Relaxed crystal structures

SrLa2MoO7 (P21/c), relaxed in HSE06:
{"group": "P2_1/c", "cell": {"a": 8.851, "b": 5.8, "c": 12.614, "beta": 104.88}, "sites": [["Sr", "4e", 0.0052, 0.0137, 0.3644], ["La", "4e", 0.297, 0.5086, 0.4218], ["La", "4e", 0.4264, 0.0183, 0.6291], ["Mo", "4e", 0.2141, 0.0408, 0.1706], ["O", "4e", -0.0029, 0.5685, 0.3345], ["O", "4e", 0.1842, 0.2525, 0.0363], ["O", "4e", 0.1968, 0.7138, 0.5795], ["O", "4e", 0.242, 0.15, 0.7432], ["O", "4e", 0.2562, 0.6055, 0.8045], ["O", "4e", 0.4335, 0.0644, 0.1818], ["O", "4e", 0.4988, 0.244, 0.4897]]}

SrCdSb2O7 (Imma), relaxed in HSE06:
{"group": "Imma", "cell": {"a": 7.369, "b": 10.465, "c": 7.356}, "sites": [["Cd", "4a", 0, 0, 0], ["Sr", "4d", 0.25, 0.25, 0.75], ["Sb", "4c", 0.25, 0.25, 0.25], ["Sb", "4b", 0, 0, 0.5], ["O", "4e", 0, 0.25, 0.1512], ["O", "8h", 0, 0.4166, 0.7369], ["O", "16j", 0.2016, 0.3797, 0.4378]]}

SrHgSb2O7 (Imma), relaxed in HSE06:
{"group": "Imma", "cell": {"a": 7.471, "b": 10.567, "c": 7.27}, "sites": [["Hg", "4a", 0, 0, 0], ["Sr", "4d", 0.25, 0.25, 0.75], ["Sb", "4c", 0.25, 0.25, 0.25], ["Sb", "4b", 0, 0, 0.5], ["O", "4e", 0, 0.25, 0.1484], ["O", "8h", 0, 0.4156, 0.7415], ["O", "16j", 0.1934, 0.3778, 0.4383]]}

SrSnTa2O7 (Ima2), relaxed in HSE06:
{"group": "Ima2", "cell": {"a": 7.482, "b": 10.606, "c": 7.56}, "sites": [["Ta", "4a", 0, 0, 0], ["Sn", "4a", 0, 0.5, 0.0199], ["Ta", "4b", 0.25, 0.2483, 0.2515], ["Sr", "4b", 0.25, 0.7575, 0.2613], ["O", "4b", 0.25, 0.3094, -0.0039], ["O", "4b", 0.25, 0.936, 0.0016], ["O", "4b", 0.25, 0.6172, 0.0231], ["O", "8c", 0.0613, 0.1277, 0.1805], ["O", "8c", 0.0624, 0.1233, 0.809]]}

SrHgTa2O7 (Imma), relaxed in HSE06:
{"group": "Imma", "cell": {"a": 7.592, "b": 7.34, "c": 10.548}, "sites": [["Ta", "4a", 0, 0, 0], ["Hg", "4b", 0, 0, 0.5], ["Ta", "4c", 0.25, 0.25, 0.25], ["Sr", "4d", 0.25, 0.25, 0.75], ["O", "4e", 0, 0.25, 0.3067], ["O", "4e", 0, 0.25, 0.931], ["O", "4e", 0, 0.25, 0.5976], ["O", "16j", 0.1834, 0.0582, 0.127]]}

SrHgNb2O7 (Imma), relaxed in HSE06:
{"group": "Imma", "cell": {"a": 7.585, "b": 7.324, "c": 10.53}, "sites": [["Nb", "4a", 0, 0, 0], ["Hg", "4b", 0, 0, 0.5], ["Nb", "4c", 0.25, 0.25, 0.25], ["Sr", "4d", 0.25, 0.25, 0.75], ["O", "4e", 0, 0.25, 0.3062], ["O", "4e", 0, 0.25, 0.9309], ["O", "4e", 0, 0.25, 0.5975], ["O", "16j", 0.183, 0.0584, 0.127]]}

SrHgNb2O7 (Imma), relaxed in HSE06:
{"group": "Imma", "cell": {"a": 7.529, "b": 10.68, "c": 7.247}, "sites": [["Hg", "4a", 0, 0, 0], ["Sr", "4d", 0.25, 0.25, 0.75], ["Nb", "4c", 0.25, 0.25, 0.25], ["Nb", "4b", 0, 0, 0.5], ["O", "4e", 0, 0.25, 0.1591], ["O", "8h", 0, 0.4159, 0.7473], ["O", "16j", 0.1853, 0.3781, 0.4333]]}

SrHgSb2O7 (Imma), relaxed in HSE06:
{"group": "Imma", "cell": {"a": 7.519, "b": 7.308, "c": 10.466}, "sites": [["Sb", "4a", 0, 0, 0], ["Hg", "4b", 0, 0, 0.5], ["Sb", "4c", 0.25, 0.25, 0.25], ["Sr", "4d", 0.25, 0.25, 0.75], ["O", "4e", 0, 0.25, 0.3136], ["O", "4e", 0, 0.25, 0.9278], ["O", "4e", 0, 0.25, 0.5998], ["O", "16j", 0.188, 0.0532, 0.1275]]}

SrHgSb2O7 (P4122), relaxed in HSE06:
{"group": "P4_122", "cell": {"a": 7.415, "c": 10.486}, "sites": [["Hg", "4a", 0, 0.2261, 0], ["Sr", "4b", 0.5, 0.2388, 0], ["Sb", "4a", 0, 0.7441, 0], ["Sb", "4b", 0.5, 0.7466, 0], ["O", "4c", 0.7796, 0.7796, 0.375], ["O", "4c", 0.4503, 0.4503, 0.375], ["O", "4c", 0.0679, 0.0679, 0.375], ["O", "8d", 0.2495, 0.2676, 0.5669], ["O", "8d", 0.4445, 0.0579, 0.3783]]}
